Relaxed structures from a DFT study of the reaction GeCl2(g) + H* → GeHCl2* (insertion in a surface bond) at a surface Si atom on H-covered Si(110)

They can include metastable forms and reference structures, such as a clean host or a free molecule. Learned potentials proposed many of the starting structures, and made any amorphous part.

A slab (Cl2GeH24Si60), relaxed in r2SCAN+rVV10 with the first 24 atoms held:
87
Lattice="11.5311 0 0 0 10.8716 0 0 0 25" pbc="T T F"
H 0 0.499 6
H 3.844 0.499 6
H 7.687 0.499 6
H 1.922 3.578 6
H 5.766 3.578 6
H 9.609 3.578 6
H 0 5.934 6
H 3.844 5.934 6
H 7.687 5.934 6
H 1.922 9.014 6
H 5.766 9.014 6
H 9.609 9.014 6
Si 0 1.359 7.217
Si 3.844 1.359 7.217
Si 7.687 1.359 7.217
Si 1.922 2.718 7.217
Si 5.766 2.718 7.217
Si 9.609 2.718 7.217
Si 0 6.795 7.217
Si 3.844 6.795 7.217
Si 7.687 6.795 7.217
Si 1.922 8.154 7.217
Si 5.766 8.154 7.217
Si 9.609 8.154 7.217
Si 1.921 4.078 9.13
Si 5.765 4.082 9.123
Si 9.61 4.078 9.13
Si 0 5.437 9.132
Si 3.842 5.437 9.13
Si 7.688 5.437 9.13
Si 1.921 9.512 9.131
Si 5.765 9.512 9.132
Si 9.61 9.512 9.13
Si 0 10.87 9.13
Si 3.843 10.869 9.13
Si 7.688 10.869 9.129
Si 3.842 1.357 11.048
Si 7.689 1.357 11.048
Si 1.92 2.716 11.047
Si 5.765 2.711 11.03
Si 9.61 2.716 11.047
Si 3.843 6.798 11.049
Si 7.687 6.798 11.049
Si 0 1.355 11.05
Si 0 6.795 11.053
Si 1.922 8.156 11.052
Si 5.765 8.158 11.055
Si 9.609 8.156 11.052
Si 5.765 4.084 12.936
Si -0.001 0.001 12.975
Si 3.844 0.009 12.977
Si 7.686 0.008 12.975
Si 1.919 4.069 12.968
Si 9.611 4.069 12.969
Si -0.001 5.433 12.971
Si 3.837 5.433 12.965
Si 7.693 5.434 12.964
Si 1.923 9.515 12.975
Si 5.765 9.515 12.981
Si 9.607 9.514 12.974
Si 5.766 2.672 14.806
Si -0.001 1.366 14.888
Si 3.825 1.367 14.906
Si 7.704 1.365 14.904
Si 1.912 2.721 14.894
Si 9.617 2.72 14.894
Si 0 6.799 14.884
Si 3.842 6.795 14.879
Si 7.689 6.796 14.878
Si 1.921 8.142 14.884
Si 5.765 8.137 14.889
Si 9.609 8.142 14.883
H 5.769 3.671 15.988
H -0.001 0.489 16.097
H 3.86 0.471 16.096
H 7.67 0.467 16.093
H 1.896 3.614 16.088
H 9.63 3.611 16.091
H 0 5.926 16.096
H 3.836 5.909 16.086
H 7.695 5.91 16.085
H 1.927 9.012 16.098
H 5.766 9.006 16.106
H 9.603 9.013 16.098
Ge 5.771 4.133 17.918
Cl 7.443 2.74 18.337
Cl 4.054 2.794 18.328

A slab (Cl2GeH24Si60), relaxed in r2SCAN+rVV10 with the first 24 atoms held:
87
Lattice="11.5311 0 0 0 10.8716 0 0 0 25" pbc="T T F"
H 0 0.499 6
H 3.844 0.499 6
H 7.687 0.499 6
H 1.922 3.578 6
H 5.766 3.578 6
H 9.609 3.578 6
H 0 5.934 6
H 3.844 5.934 6
H 7.687 5.934 6
H 1.922 9.014 6
H 5.766 9.014 6
H 9.609 9.014 6
Si 0 1.359 7.217
Si 3.844 1.359 7.217
Si 7.687 1.359 7.217
Si 1.922 2.718 7.217
Si 5.766 2.718 7.217
Si 9.609 2.718 7.217
Si 0 6.795 7.217
Si 3.844 6.795 7.217
Si 7.687 6.795 7.217
Si 1.922 8.154 7.217
Si 5.766 8.154 7.217
Si 9.609 8.154 7.217
Si 0 0 9.13
Si 1.922 4.077 9.131
Si 5.765 4.081 9.125
Si 9.609 4.077 9.131
Si 0 5.435 9.131
Si 3.843 5.436 9.129
Si 7.689 5.436 9.128
Si 1.921 9.513 9.13
Si 5.766 9.513 9.133
Si 9.61 9.514 9.13
Si 3.844 10.87 9.13
Si 7.687 10.87 9.129
Si -0.001 1.357 11.049
Si 7.688 1.356 11.048
Si 1.921 2.715 11.049
Si 5.766 2.712 11.037
Si 9.609 2.716 11.05
Si 3.843 6.799 11.044
Si 7.689 6.798 11.044
Si 1.919 8.155 11.049
Si 3.843 1.355 11.051
Si 11.529 6.795 11.051
Si 5.766 8.156 11.055
Si 9.61 8.158 11.05
Si 5.767 4.097 12.938
Si -0.001 0.004 12.972
Si 7.684 0.003 12.972
Si 1.92 4.076 12.966
Si 9.609 4.071 12.972
Si 3.836 5.442 12.962
Si 7.696 5.442 12.962
Si 11.528 5.436 12.972
Si 1.918 9.512 12.972
Si 5.769 9.499 12.99
Si 9.608 9.515 12.973
Si 3.847 10.862 12.971
Si 5.769 2.683 14.809
Si 3.833 1.365 14.88
Si 7.702 1.361 14.897
Si 11.53 1.369 14.887
Si 1.918 2.717 14.883
Si 9.612 2.719 14.897
Si 3.836 6.793 14.881
Si 7.697 6.788 14.884
Si 11.529 6.804 14.883
Si 1.921 8.143 14.88
Si 5.768 8.122 14.905
Si 9.607 8.145 14.882
H 5.735 3.623 16.024
H 0.006 0.493 16.097
H 3.868 0.506 16.103
H 7.668 0.466 16.088
H 1.928 3.592 16.095
H 9.613 3.599 16.102
H -0.001 5.928 16.094
H 3.803 5.895 16.073
H 7.729 5.887 16.072
H 1.925 9.018 16.092
H 5.766 9 16.114
H 9.605 9.019 16.094
Ge 5.258 3.532 18.064
Cl 5.875 5.637 18.342
Cl 7.193 2.533 18.45
